Relaxed structures from a DFT study of N on O's site in amorphous In-Ga oxide (In:Ga = 1:2)

They can include metastable forms and reference structures, such as a clean host or a free molecule. Learned potentials proposed many of the starting structures, and made any amorphous part.

A periodic cell (Ga48In24NO107, charge +1), relaxed in r2SCAN:
180
Lattice="13.0356 0 0 0 13.0356 0 0 0 13.0356" pbc="T T T"
O 4.048 2.787 0.055
O 1.128 6.356 0.114
Ga 10.735 0.457 0.171
O 6.47 4.747 0.314
O 6.179 8.8 0.4
O 4.211 10.797 0.433
O 11.238 2.158 0.562
Ga 12.96 2.947 0.674
O 8.793 8.259 0.675
O 3.867 5.629 0.761
Ga 9.966 9.739 0.825
In 2.943 1.148 0.923
O 3.249 8.33 0.875
Ga 4.851 4.113 1.055
In 2.292 10.307 1.249
In 5.656 12.16 1.156
O 7.098 2.376 1.395
Ga 7.902 4.131 1.385
In 10.386 6.789 1.366
O 0.496 9.159 1.46
O 1.42 12.437 1.652
O 10.9 12.521 1.721
Ga 0.925 5.781 1.845
O 0.996 3.913 1.856
O 8.85 10.652 1.933
O 9.111 5.334 2.093
O 10.91 8.702 2.125
In 7.309 9.18 2.133
O 4.354 0.301 2.232
O 12.226 6.138 2.334
In 4.104 7.03 2.297
O 7.576 13.023 2.414
Ga 9.273 12.303 2.614
O 6.076 10.846 2.746
O 4.759 3.716 2.838
In 12.727 12.771 2.841
O 2.331 1.746 3.016
O 12.523 1.814 2.971
O 5.935 6.149 3.024
Ga 12.484 9.08 3
Ga 7.647 1.82 3.114
O 2.252 6.275 3.062
O 2.918 10.606 3.247
O 7.552 3.813 3.409
O 5.094 8.472 3.438
O 9.502 1.595 3.528
Ga 1.001 2.984 3.479
In 2.77 12.656 3.506
Ga 4.596 10.163 3.722
O 12.566 10.83 3.67
O 7.867 8.307 3.924
Ga 11.135 2.554 4.038
Ga 8.852 5.182 3.986
Ga 5.923 4.622 4.111
O 10.063 6.651 4.229
In 3.957 2.404 4.271
In 12.063 6.021 4.438
Ga 6.298 7.373 4.45
O 12.927 7.995 4.439
In 6.8 12.117 4.363
O 9.284 12.168 4.449
O 12.653 3.872 4.465
O 6.712 1.142 4.612
Ga 2.667 5.561 4.739
O 0.977 12.778 4.743
O 2.27 3.725 4.828
O 10.086 3.99 4.773
Ga 9.413 8.201 4.941
O 3.554 0.549 5.242
O 7.386 5.832 5.17
O 4.312 6.146 5.201
O 5.059 11.091 5.23
Ga 0.359 11.11 5.303
Ga 9.367 0.78 5.403
O 10.492 9.62 5.383
O 11.152 1.323 5.519
O 5.337 3.45 5.459
O 7.564 10.591 5.598
O 1.219 6.053 5.792
O 1.535 9.822 5.799
Ga 1.018 7.964 6
Ga 9.315 10.975 6.03
Ga 1.922 0.712 6.25
O 5.938 8.17 6.154
O 8.589 2.213 6.358
O 0.61 1.962 6.522
In 0.47 4.124 6.454
O 11.774 5.542 6.488
Ga 6.056 10.008 6.548
In 6.52 2.164 6.556
Ga 9.789 3.566 6.578
O 2.88 8.05 6.734
O 9.16 7.569 6.776
O 12.358 11.276 6.807
Ga 4.5 7.125 6.895
O 9.287 12.634 6.903
Ga 11.995 1.422 7.141
Ga 7.544 6.202 7.067
Ga 11.466 9.7 7.228
Ga 2.746 9.894 7.228
O 2.085 12.14 7.278
O 6.235 0.254 7.368
O 8.97 4.991 7.375
Ga 10.407 6.27 7.409
O 12.625 8.233 7.354
O 3.186 1.603 7.466
O 5.763 5.788 7.462
In 4.224 12.739 7.491
O 11.297 3.119 7.637
O 4.483 10.54 7.642
O 9.753 10.115 7.779
O 7.099 10.137 8.187
Ga 8.516 8.865 8.419
O 6.392 3.179 8.493
O 3.447 4.62 8.521
In 7.995 12.683 8.49
Ga 2.807 2.866 8.646
O 1.066 3.853 8.561
O 12.09 0.438 8.655
O 7.612 7.217 8.716
In 0.417 11.751 8.653
Ga 5.267 4.624 8.789
O 4.678 7.934 8.773
O 1.948 9.741 8.926
O 8.776 1.53 9.239
O 10.866 6.022 9.162
O 12.118 10.167 9.323
In 11.957 4.145 9.409
O 1.949 7.161 9.372
In 0.246 8.364 9.394
Ga 1.909 5.36 9.626
In 5.595 10.579 9.623
O 4.314 12.475 9.603
Ga 7.758 2.936 9.767
Ga 6.109 7.347 9.842
Ga 3.231 8.465 9.839
O 9.476 8.592 10.027
In 10.608 0.848 10.099
O 9.458 12.073 10.121
O 3.79 2.439 10.183
O 6.819 12.256 10.194
O 1.432 12.451 10.306
O 0.146 5.451 10.402
O 5.663 5.566 10.358
O 8.318 4.55 10.471
In 9.477 6.54 10.599
In 10.445 10.313 10.634
O 10.948 2.863 10.687
O 6.371 8.96 10.754
O 3.865 10.112 10.839
Ga 3.057 11.803 10.864
In 5.192 0.855 10.954
O 6.721 2.313 11.243
O 2.784 5.024 11.248
O 12.969 8.054 11.449
O 3.822 7.697 11.484
Ga 3.019 3.257 11.642
Ga 6.975 5.143 11.627
O 7.682 6.874 11.605
Ga 8.067 12.114 11.593
O 11.658 12.898 11.735
O 1.317 2.541 11.758
Ga 12.638 6.154 12.024
O 3.568 0.078 12.131
O 8.545 10.4 12.129
Ga 7.591 8.685 12.199
In 0.642 12.729 12.217
O 10.781 6.501 12.312
O 9.066 0.553 12.409
Ga 10.589 3.476 12.407
O 1.226 10.703 12.412
Ga 2.888 6.475 12.494
O 6.589 0.024 12.608
O 11.255 10.075 12.585
Ga 4.482 9.12 12.652
Ga 12.978 9.374 12.727
Ga 7.654 1.756 12.789
O 12.147 4.394 12.828
N 1.112 1.664 12.935
O 8.847 3.434 12.906

A periodic cell (Ga48In24NO107, charge +1), relaxed in HSE06:
180
Lattice="13.0356 0 0 0 13.0356 0 0 0 13.0356" pbc="T T T"
O 4.024 2.807 0.063
O 1.128 6.341 0.116
Ga 10.747 0.459 0.181
O 6.477 4.722 0.307
O 6.18 8.824 0.391
O 4.182 10.809 0.417
O 11.274 2.154 0.561
Ga 12.981 2.962 0.608
O 8.794 8.267 0.679
O 3.881 5.652 0.758
Ga 9.979 9.736 0.8
In 2.939 1.153 0.915
O 3.253 8.369 0.932
Ga 4.843 4.126 1.052
In 5.627 12.141 1.144
In 2.282 10.332 1.269
O 7.11 2.348 1.405
Ga 7.909 4.108 1.38
In 10.378 6.793 1.368
O 0.494 9.185 1.452
O 1.429 12.452 1.67
O 10.925 12.528 1.726
Ga 0.902 5.772 1.845
O 0.944 3.906 1.852
O 8.88 10.663 1.914
O 9.097 5.34 2.08
O 10.926 8.702 2.1
In 7.353 9.191 2.1
O 4.352 0.305 2.209
O 12.212 6.145 2.334
In 4.07 7.035 2.314
O 7.583 12.996 2.432
Ga 9.306 12.303 2.627
O 6.08 10.809 2.708
O 4.754 3.713 2.829
In 12.742 12.757 2.849
O 2.317 1.768 2.987
O 5.899 6.151 3.033
Ga 12.488 9.084 2.993
Ga 7.692 1.798 3.106
O 12.512 1.774 3.052
O 2.234 6.251 3.058
O 2.941 10.652 3.248
O 7.552 3.804 3.39
O 9.526 1.595 3.489
Ga 0.949 2.972 3.472
O 5.014 8.449 3.504
In 2.779 12.691 3.501
Ga 4.603 10.165 3.715
O 12.597 10.823 3.678
O 7.854 8.3 3.889
Ga 8.846 5.182 3.975
Ga 11.109 2.531 4.067
Ga 5.925 4.608 4.092
O 10.045 6.661 4.218
In 3.881 2.463 4.27
In 6.87 12.043 4.327
In 12.038 6.033 4.431
Ga 6.293 7.378 4.431
O 12.929 7.991 4.431
O 12.62 3.888 4.465
O 9.328 12.162 4.453
Ga 2.626 5.558 4.745
O 0.994 12.774 4.741
O 7.082 1.036 4.756
O 2.224 3.725 4.814
O 10.057 3.985 4.773
Ga 9.391 8.208 4.935
O 3.542 0.598 5.223
O 7.378 5.833 5.155
O 4.283 6.073 5.224
O 5.124 11.101 5.2
Ga 0.397 11.109 5.306
Ga 9.207 0.818 5.402
O 5.389 3.358 5.394
O 10.488 9.612 5.379
O 11.032 1.359 5.573
O 7.601 10.523 5.574
O 1.189 6.045 5.801
O 1.553 9.812 5.816
Ga 1.006 7.956 6.002
Ga 9.324 10.991 6.029
O 5.926 8.154 6.142
Ga 1.91 0.731 6.242
O 0.574 1.963 6.498
O 8.592 2.266 6.479
In 0.404 4.128 6.458
O 11.745 5.574 6.472
Ga 6.069 9.997 6.529
In 6.536 2.173 6.604
Ga 9.806 3.594 6.585
O 2.874 8.015 6.724
O 9.162 7.588 6.77
O 12.374 11.264 6.795
Ga 4.494 7.098 6.87
O 9.172 12.64 6.891
Ga 11.963 1.436 7.132
Ga 7.538 6.203 7.053
Ga 11.468 9.692 7.174
Ga 2.771 9.843 7.234
O 2.067 12.178 7.282
O 8.97 5.019 7.366
Ga 10.393 6.283 7.424
O 12.636 8.248 7.364
O 6.181 0.312 7.453
O 3.162 1.615 7.464
O 5.764 5.787 7.47
In 4.19 12.756 7.533
O 11.336 3.167 7.635
O 4.481 10.554 7.609
O 9.778 10.126 7.769
O 7.086 10.108 8.166
Ga 8.53 8.869 8.389
O 6.394 3.203 8.529
O 1.073 3.868 8.548
O 3.457 4.625 8.543
In 7.972 12.727 8.519
O 12.066 0.445 8.64
Ga 2.807 2.881 8.642
In 0.406 11.778 8.636
O 7.616 7.226 8.69
Ga 5.272 4.643 8.813
O 4.661 7.933 8.764
O 1.982 9.728 8.927
O 10.848 5.997 9.171
O 8.768 1.525 9.303
O 12.151 10.197 9.346
In 11.957 4.145 9.431
O 1.941 7.166 9.388
In 0.273 8.411 9.394
Ga 1.9 5.366 9.617
In 5.601 10.564 9.608
O 4.325 12.457 9.618
Ga 7.748 2.939 9.806
Ga 6.114 7.365 9.787
Ga 3.237 8.457 9.856
O 9.506 8.588 9.984
In 10.612 0.837 10.104
O 9.468 12.07 10.136
O 3.791 2.425 10.171
O 6.83 12.217 10.2
O 1.444 12.425 10.295
O 0.144 5.45 10.401
O 5.678 5.607 10.364
O 8.314 4.546 10.511
In 9.507 6.561 10.619
In 10.452 10.306 10.605
O 10.957 2.848 10.684
O 6.383 8.944 10.728
O 3.887 10.107 10.835
Ga 3.066 11.787 10.875
In 5.195 0.833 10.955
O 2.778 5.009 11.237
O 6.717 2.265 11.259
O 12.994 8.072 11.443
O 3.775 7.716 11.522
Ga 3.03 3.244 11.623
Ga 6.981 5.188 11.637
O 7.734 6.884 11.627
Ga 8.078 12.092 11.6
O 1.335 2.52 11.742
O 11.671 12.927 11.74
Ga 12.644 6.175 12.012
O 3.575 0.085 12.124
O 8.552 10.376 12.115
Ga 7.581 8.69 12.187
In 0.646 12.745 12.182
O 10.802 6.536 12.325
O 9.067 0.518 12.448
Ga 10.589 3.447 12.405
O 1.224 10.737 12.43
Ga 2.878 6.44 12.482
O 11.256 10.077 12.556
O 6.594 13.018 12.615
Ga 4.461 9.117 12.687
Ga 12.985 9.397 12.717
Ga 7.653 1.719 12.802
O 12.137 4.394 12.784
N 1.128 1.661 12.905
O 8.861 3.388 12.925

A periodic cell (Ga48In24NO107, net moment 1 μB), relaxed in r2SCAN:
180
Lattice="13.0356 0 0 0 13.0356 0 0 0 13.0356" pbc="T T T"
Ga 10.818 0.539 0.112
O 3.874 2.713 0.1
O 1.132 6.392 0.097
O 6.406 4.697 0.304
Ga 0.028 2.99 0.421
O 6.251 8.756 0.39
O 4.327 10.803 0.369
O 11.259 2.259 0.503
N 0.815 1.216 0.617
O 8.875 8.292 0.628
O 3.827 5.569 0.77
Ga 10.062 9.781 0.778
O 3.336 8.304 0.853
Ga 4.782 4.029 1.035
In 2.881 1.005 1.081
In 5.728 12.152 1.22
In 10.416 6.794 1.329
In 2.42 10.291 1.261
O 7.095 2.355 1.388
Ga 7.871 4.138 1.38
O 0.549 9.27 1.38
O 10.966 12.57 1.641
O 0.996 3.89 1.779
Ga 0.926 5.752 1.808
O 8.961 10.668 1.933
O 1.69 12.238 1.917
O 9.076 5.377 2.073
O 10.983 8.708 2.059
In 7.429 9.159 2.088
O 4.42 0.249 2.346
O 12.238 6.142 2.31
In 4.132 6.976 2.286
O 7.613 12.989 2.392
Ga 9.376 12.345 2.601
O 6.175 10.77 2.736
In 12.872 12.804 2.662
O 4.756 3.64 2.824
Ga 12.546 9.133 2.923
O 5.949 6.065 3.019
O 2.25 6.266 3.033
O 2.307 1.707 3.108
O 12.507 1.749 3.127
Ga 7.695 1.783 3.079
O 3.034 10.44 3.305
Ga 0.942 2.954 3.414
O 7.585 3.773 3.388
O 5.183 8.388 3.392
O 9.533 1.56 3.464
O 12.544 10.885 3.6
Ga 4.721 10.065 3.734
In 2.901 12.495 3.683
O 7.914 8.258 3.883
Ga 8.879 5.189 3.972
Ga 11.109 2.521 4.064
Ga 5.947 4.533 4.064
O 10.095 6.652 4.24
In 3.867 2.418 4.306
In 6.922 12.018 4.337
O 12.644 3.911 4.427
In 12.108 6.062 4.417
Ga 6.35 7.318 4.427
O 12.972 8.041 4.372
O 9.307 12.155 4.441
O 7.069 1.028 4.737
Ga 2.643 5.585 4.725
O 2.231 3.757 4.837
O 10.057 3.964 4.771
O 1.031 12.751 4.785
Ga 9.43 8.209 4.942
O 7.409 5.808 5.162
O 4.288 6.148 5.201
O 5.142 11.074 5.198
O 3.595 0.558 5.325
Ga 0.269 11.136 5.259
Ga 9.202 0.814 5.406
O 5.373 3.362 5.412
O 10.522 9.614 5.396
O 11.012 1.369 5.589
O 7.624 10.491 5.608
O 1.198 6.096 5.772
O 1.459 9.877 5.83
Ga 1.031 8.013 5.96
Ga 9.351 10.985 6.033
O 5.956 8.172 6.126
Ga 1.907 0.687 6.254
In 0.463 4.123 6.416
O 0.585 1.954 6.505
O 8.564 2.268 6.465
O 11.767 5.549 6.463
In 6.506 2.125 6.603
Ga 9.794 3.585 6.59
Ga 6.065 10.017 6.564
O 2.897 8.123 6.676
O 9.144 7.588 6.768
O 12.283 11.307 6.78
Ga 4.499 7.162 6.857
O 9.177 12.637 6.894
Ga 11.965 1.448 7.133
Ga 7.547 6.213 7.062
Ga 11.465 9.69 7.237
Ga 2.719 9.961 7.23
O 12.623 8.223 7.324
O 2.085 12.119 7.316
O 8.979 5.023 7.379
O 5.759 5.798 7.435
Ga 10.41 6.297 7.38
O 6.157 0.265 7.472
O 3.119 1.599 7.521
O 4.477 10.576 7.642
O 11.303 3.156 7.653
In 4.153 12.775 7.716
O 9.75 10.116 7.792
O 7.074 10.158 8.211
Ga 8.491 8.889 8.428
O 6.304 3.168 8.511
In 7.94 12.636 8.517
O 1.035 3.878 8.556
O 3.434 4.593 8.553
In 0.358 11.75 8.607
O 12.071 0.475 8.656
Ga 2.74 2.868 8.693
O 7.608 7.226 8.722
O 4.689 7.943 8.745
Ga 5.25 4.659 8.771
O 1.948 9.724 8.934
O 10.852 6.085 9.142
O 8.677 1.513 9.271
O 1.989 7.143 9.315
O 12.107 10.139 9.27
In 11.95 4.207 9.406
In 0.269 8.335 9.354
Ga 1.905 5.36 9.636
In 5.546 10.592 9.664
Ga 7.654 2.915 9.789
Ga 6.094 7.356 9.844
Ga 3.245 8.433 9.837
O 4.232 12.383 9.793
In 10.534 0.92 10.051
O 9.405 8.628 10.068
O 9.46 12.085 10.116
O 6.811 12.216 10.231
O 1.447 12.44 10.195
O 3.551 2.337 10.28
O 5.646 5.579 10.347
O 8.252 4.533 10.449
O 0.13 5.562 10.355
In 9.44 6.543 10.567
In 10.456 10.327 10.607
O 10.891 2.95 10.656
O 6.372 8.96 10.765
O 3.863 10.006 10.868
In 5.026 0.819 11.084
Ga 2.84 11.57 11.147
O 6.613 2.299 11.265
O 2.738 4.99 11.272
O 13.027 8.134 11.417
O 3.884 7.611 11.46
O 11.709 0.074 11.605
Ga 6.94 5.136 11.632
O 7.68 6.854 11.624
Ga 8.08 12.127 11.598
In 0.73 0.496 11.714
O 1.018 2.678 11.735
Ga 2.795 3.215 11.715
Ga 12.632 6.249 11.997
O 8.579 10.424 12.144
O 3.304 0.09 12.188
Ga 7.648 8.694 12.167
O 10.776 6.61 12.258
O 1.51 10.703 12.327
O 9.067 0.561 12.426
Ga 10.56 3.551 12.395
Ga 2.9 6.461 12.493
O 11.346 10.175 12.528
O 6.54 0.04 12.616
Ga 4.565 9.075 12.619
Ga 0.083 9.534 12.623
Ga 7.63 1.754 12.769
O 12.107 4.51 12.788
O 8.807 3.474 12.886

A periodic cell (Ga48In24NO107, net moment 1 μB), relaxed in HSE06:
180
Lattice="13.0356 0 0 0 13.0356 0 0 0 13.0356" pbc="T T T"
Ga 10.823 0.53 0.119
O 3.856 2.739 0.099
O 1.129 6.383 0.096
O 6.417 4.672 0.292
Ga 0.029 3.004 0.398
O 6.245 8.792 0.387
O 4.298 10.816 0.383
O 11.275 2.247 0.495
N 0.847 1.252 0.573
O 8.864 8.29 0.642
O 3.848 5.596 0.765
Ga 10.064 9.764 0.76
O 3.331 8.342 0.909
Ga 4.779 4.044 1.028
In 2.883 1.018 1.066
In 5.708 12.143 1.214
In 10.411 6.792 1.335
In 2.399 10.314 1.286
O 7.122 2.331 1.391
Ga 7.885 4.113 1.365
O 0.538 9.287 1.389
O 10.973 12.583 1.661
O 0.963 3.9 1.776
Ga 0.911 5.757 1.81
O 8.973 10.669 1.91
O 1.654 12.265 1.919
O 10.986 8.703 2.046
O 9.079 5.364 2.061
In 7.443 9.176 2.08
O 4.406 0.251 2.313
O 12.231 6.153 2.317
In 4.11 6.99 2.297
O 7.62 12.974 2.411
Ga 9.38 12.33 2.608
O 6.175 10.767 2.724
In 12.857 12.791 2.709
O 4.763 3.638 2.81
Ga 12.537 9.134 2.93
O 5.918 6.074 3.03
O 2.244 6.256 3.028
O 2.308 1.732 3.085
O 12.505 1.737 3.146
Ga 7.705 1.768 3.086
O 3.044 10.498 3.307
Ga 0.927 2.958 3.403
O 7.587 3.772 3.372
O 5.14 8.389 3.424
O 9.534 1.56 3.484
O 12.557 10.875 3.627
Ga 4.718 10.081 3.729
In 2.887 12.541 3.66
O 7.903 8.263 3.87
Ga 5.955 4.527 4.043
Ga 8.878 5.182 3.962
Ga 11.105 2.516 4.078
O 10.085 6.65 4.226
In 3.848 2.451 4.297
In 6.933 12.007 4.331
O 12.631 3.916 4.425
In 12.094 6.071 4.417
Ga 6.341 7.327 4.418
O 12.971 8.04 4.377
O 9.323 12.149 4.446
O 7.093 1.008 4.748
Ga 2.625 5.587 4.724
O 2.214 3.764 4.822
O 10.044 3.958 4.776
O 1.032 12.755 4.792
Ga 9.417 8.199 4.94
O 7.406 5.814 5.146
O 4.263 6.134 5.217
O 5.167 11.074 5.191
O 3.575 0.596 5.297
Ga 0.303 11.134 5.276
Ga 9.188 0.808 5.41
O 5.388 3.347 5.385
O 10.51 9.601 5.398
O 10.993 1.384 5.613
O 7.629 10.483 5.596
O 1.185 6.095 5.769
O 1.483 9.873 5.846
Ga 1.023 8.011 5.97
Ga 9.345 10.978 6.034
O 5.943 8.169 6.118
Ga 1.914 0.702 6.255
In 0.444 4.136 6.407
O 0.589 1.969 6.507
O 8.549 2.254 6.484
O 11.766 5.573 6.456
In 6.495 2.126 6.603
Ga 9.78 3.565 6.587
Ga 6.069 10.011 6.553
O 2.884 8.103 6.694
Ga 4.492 7.153 6.844
O 9.15 7.575 6.761
O 12.302 11.298 6.784
O 9.14 12.625 6.892
Ga 7.543 6.205 7.045
Ga 11.973 1.469 7.136
Ga 11.47 9.692 7.225
Ga 2.738 9.93 7.245
O 12.642 8.244 7.343
O 2.073 12.152 7.329
O 8.965 5.01 7.355
O 5.758 5.807 7.442
Ga 10.392 6.269 7.384
O 6.134 0.297 7.505
O 3.127 1.602 7.524
O 11.305 3.174 7.649
O 4.474 10.589 7.634
O 9.759 10.11 7.78
In 4.139 12.778 7.753
O 7.064 10.121 8.195
Ga 8.502 8.88 8.411
O 6.311 3.183 8.516
O 1.042 3.893 8.537
In 7.934 12.677 8.524
O 3.443 4.596 8.571
In 0.359 11.774 8.607
O 12.071 0.486 8.652
Ga 2.748 2.877 8.685
O 7.618 7.22 8.7
O 4.676 7.944 8.745
Ga 5.256 4.67 8.779
O 1.978 9.723 8.95
O 10.82 6.031 9.144
O 8.683 1.515 9.295
O 12.124 10.164 9.278
In 11.951 4.196 9.411
O 1.982 7.153 9.35
In 0.297 8.38 9.361
Ga 1.894 5.366 9.629
In 5.561 10.578 9.659
Ga 7.644 2.911 9.805
Ga 6.106 7.366 9.793
O 4.254 12.377 9.806
Ga 3.255 8.432 9.861
O 9.453 8.613 10.024
In 10.54 0.906 10.052
O 9.478 12.079 10.121
O 6.838 12.177 10.218
O 1.444 12.42 10.218
O 3.549 2.329 10.271
O 5.66 5.61 10.344
O 0.122 5.547 10.353
O 8.242 4.521 10.47
O 10.905 2.928 10.647
In 9.471 6.559 10.588
In 10.462 10.317 10.594
O 6.4 8.939 10.737
O 3.893 10.014 10.876
In 5.027 0.807 11.089
Ga 2.848 11.562 11.176
O 6.615 2.246 11.266
O 2.734 4.985 11.261
O 13.029 8.138 11.411
O 3.845 7.637 11.502
O 11.714 0.088 11.609
Ga 6.946 5.167 11.632
O 7.728 6.854 11.646
Ga 8.093 12.102 11.594
In 0.72 0.528 11.683
O 1.018 2.688 11.703
Ga 2.795 3.209 11.697
Ga 12.634 6.251 11.988
O 8.591 10.395 12.123
O 3.326 0.094 12.188
Ga 7.632 8.688 12.17
O 10.793 6.631 12.275
O 1.529 10.677 12.338
O 9.07 0.528 12.443
Ga 10.563 3.52 12.384
Ga 2.89 6.432 12.483
O 11.347 10.165 12.514
Ga 0.087 9.531 12.626
O 6.55 13.034 12.615
Ga 4.534 9.087 12.659
Ga 7.635 1.719 12.773
O 12.092 4.505 12.766
O 8.819 3.434 12.885

A periodic cell (Ga48In24NO107, charge -1), relaxed in r2SCAN:
180
Lattice="13.0356 0 0 0 13.0356 0 0 0 13.0356" pbc="T T T"
Ga 10.956 0.457 0.086
O 1.171 6.441 0.118
O 4.165 2.704 0.153
O 6.536 4.721 0.35
O 11.54 2.151 0.475
Ga 0.127 3.173 0.495
O 6.216 8.689 0.486
O 4.37 10.79 0.471
O 8.828 8.288 0.706
Ga 9.999 9.815 0.744
O 3.926 5.601 0.755
In 2.818 1.088 0.936
O 3.292 8.4 0.927
Ga 4.905 4.075 1.081
In 2.388 10.397 1.261
In 5.693 12.209 1.268
O 7.168 2.35 1.433
Ga 7.973 4.093 1.4
In 10.39 6.843 1.398
O 0.508 9.381 1.411
O 10.962 12.585 1.689
O 1.537 12.485 1.762
O 0.995 4.035 1.886
Ga 0.97 5.903 1.856
O 8.917 10.724 1.915
O 9.165 5.311 2.099
O 10.945 8.79 2.051
In 7.405 9.23 2.15
In 4.207 7.066 2.229
O 4.365 0.354 2.288
O 12.271 6.278 2.323
O 7.584 13.012 2.475
Ga 9.338 12.382 2.627
O 6.114 10.807 2.814
In 12.793 12.823 2.818
O 4.786 3.784 2.882
Ga 12.493 9.214 2.934
O 2.304 1.818 2.994
O 2.336 6.379 3.007
O 12.519 1.818 3.068
O 5.984 6.186 3.058
Ga 7.657 1.816 3.174
O 2.958 10.654 3.282
O 7.563 3.823 3.43
O 9.52 1.562 3.546
Ga 0.956 3.032 3.455
O 4.979 8.44 3.594
In 2.814 12.706 3.581
O 12.553 10.926 3.691
Ga 4.606 10.163 3.785
Ga 8.862 5.183 4.001
O 7.832 8.356 3.975
Ga 11.131 2.564 4.094
Ga 5.947 4.65 4.16
O 10.021 6.702 4.158
In 3.912 2.49 4.258
O 12.6 3.94 4.421
In 12.068 6.169 4.406
O 12.887 8.165 4.399
In 6.842 12.085 4.418
Ga 6.274 7.402 4.501
O 9.296 12.164 4.48
O 6.773 1.104 4.684
Ga 2.68 5.652 4.675
O 2.238 3.823 4.788
O 10.018 3.953 4.815
O 1.012 12.824 4.807
Ga 9.373 8.196 4.998
O 7.365 5.837 5.218
O 3.558 0.682 5.265
O 4.321 6.13 5.256
O 5.082 11.09 5.288
Ga 0.389 11.153 5.313
O 10.478 9.603 5.416
Ga 9.368 0.773 5.469
O 5.361 3.432 5.473
O 11.15 1.341 5.584
O 1.139 6.187 5.554
O 7.578 10.576 5.685
O 1.585 9.861 5.798
Ga 1.009 8.036 5.944
Ga 9.336 10.968 6.07
O 5.944 8.162 6.241
Ga 1.975 0.762 6.316
In 0.459 4.245 6.332
O 8.55 2.192 6.41
O 11.643 5.61 6.365
O 0.674 2.053 6.573
In 6.463 2.102 6.607
Ga 9.748 3.55 6.629
Ga 6.044 10.02 6.624
O 9.11 7.561 6.81
O 2.854 8.029 6.784
O 12.364 11.251 6.807
Ga 4.482 7.126 6.944
O 9.27 12.614 6.957
Ga 7.464 6.153 7.128
Ga 12.063 1.496 7.18
O 12.667 8.233 7.331
Ga 11.477 9.678 7.253
Ga 2.752 9.876 7.274
O 2.103 12.14 7.289
O 8.913 4.975 7.428
Ga 10.366 6.247 7.434
O 6.187 0.202 7.46
O 5.667 5.731 7.542
O 3.224 1.554 7.617
O 11.243 3.116 7.677
O 4.477 10.519 7.718
O 9.754 10.084 7.818
In 4.175 12.714 7.778
O 0.728 4.822 8.218
O 7.086 10.148 8.271
Ga 8.487 8.834 8.435
O 6.323 3.131 8.547
In 7.947 12.592 8.534
In 0.442 11.678 8.64
O 12.11 0.425 8.657
O 3.311 4.367 8.679
O 7.554 7.196 8.743
Ga 5.136 4.532 8.842
O 4.665 7.926 8.827
O 1.919 9.74 8.947
Ga 2.68 2.598 8.973
O 8.702 1.491 9.247
O 10.882 6.031 9.169
O 12.117 10.103 9.271
In 12.139 4.143 9.384
In 0.276 8.293 9.377
Ga 1.851 5.327 9.643
O 2.002 7.161 9.578
O 0.974 2.616 9.687
In 5.558 10.566 9.745
Ga 7.687 2.889 9.816
O 4.276 12.35 9.836
Ga 6.07 7.307 9.902
In 10.538 0.878 10.023
Ga 3.261 8.448 9.96
O 9.436 8.559 10.046
O 9.482 12.042 10.149
O 1.475 12.468 10.228
O 6.845 12.203 10.288
O 5.64 5.506 10.383
O 3.773 2.271 10.453
O 8.31 4.487 10.523
O 0.149 5.49 10.56
In 9.497 6.496 10.616
In 10.469 10.259 10.584
O 11.041 2.873 10.678
O 6.371 8.924 10.824
O 3.848 10.011 10.944
In 0.614 1.091 11.059
In 5.159 0.758 11.15
Ga 2.819 11.63 11.228
O 6.751 2.24 11.323
O 2.72 4.885 11.311
O 12.934 8.182 11.448
O 11.847 0.118 11.551
Ga 6.961 5.109 11.645
O 7.697 6.828 11.626
O 3.952 7.583 11.552
Ga 8.133 12.083 11.651
Ga 2.928 3.146 11.86
Ga 12.623 6.313 12.069
Ga 7.606 8.628 12.244
O 8.588 10.351 12.169
O 10.769 6.653 12.337
O 1.556 10.637 12.328
O 3.526 13.024 12.289
Ga 10.68 3.44 12.409
O 9.189 0.501 12.458
Ga 2.922 6.361 12.452
O 11.32 10.255 12.533
Ga 0.058 9.591 12.64
N 1.451 2.187 12.659
Ga 4.534 9.083 12.701
O 6.681 13.023 12.695
Ga 7.748 1.703 12.835
O 12.097 4.542 12.877
O 8.963 3.336 12.974
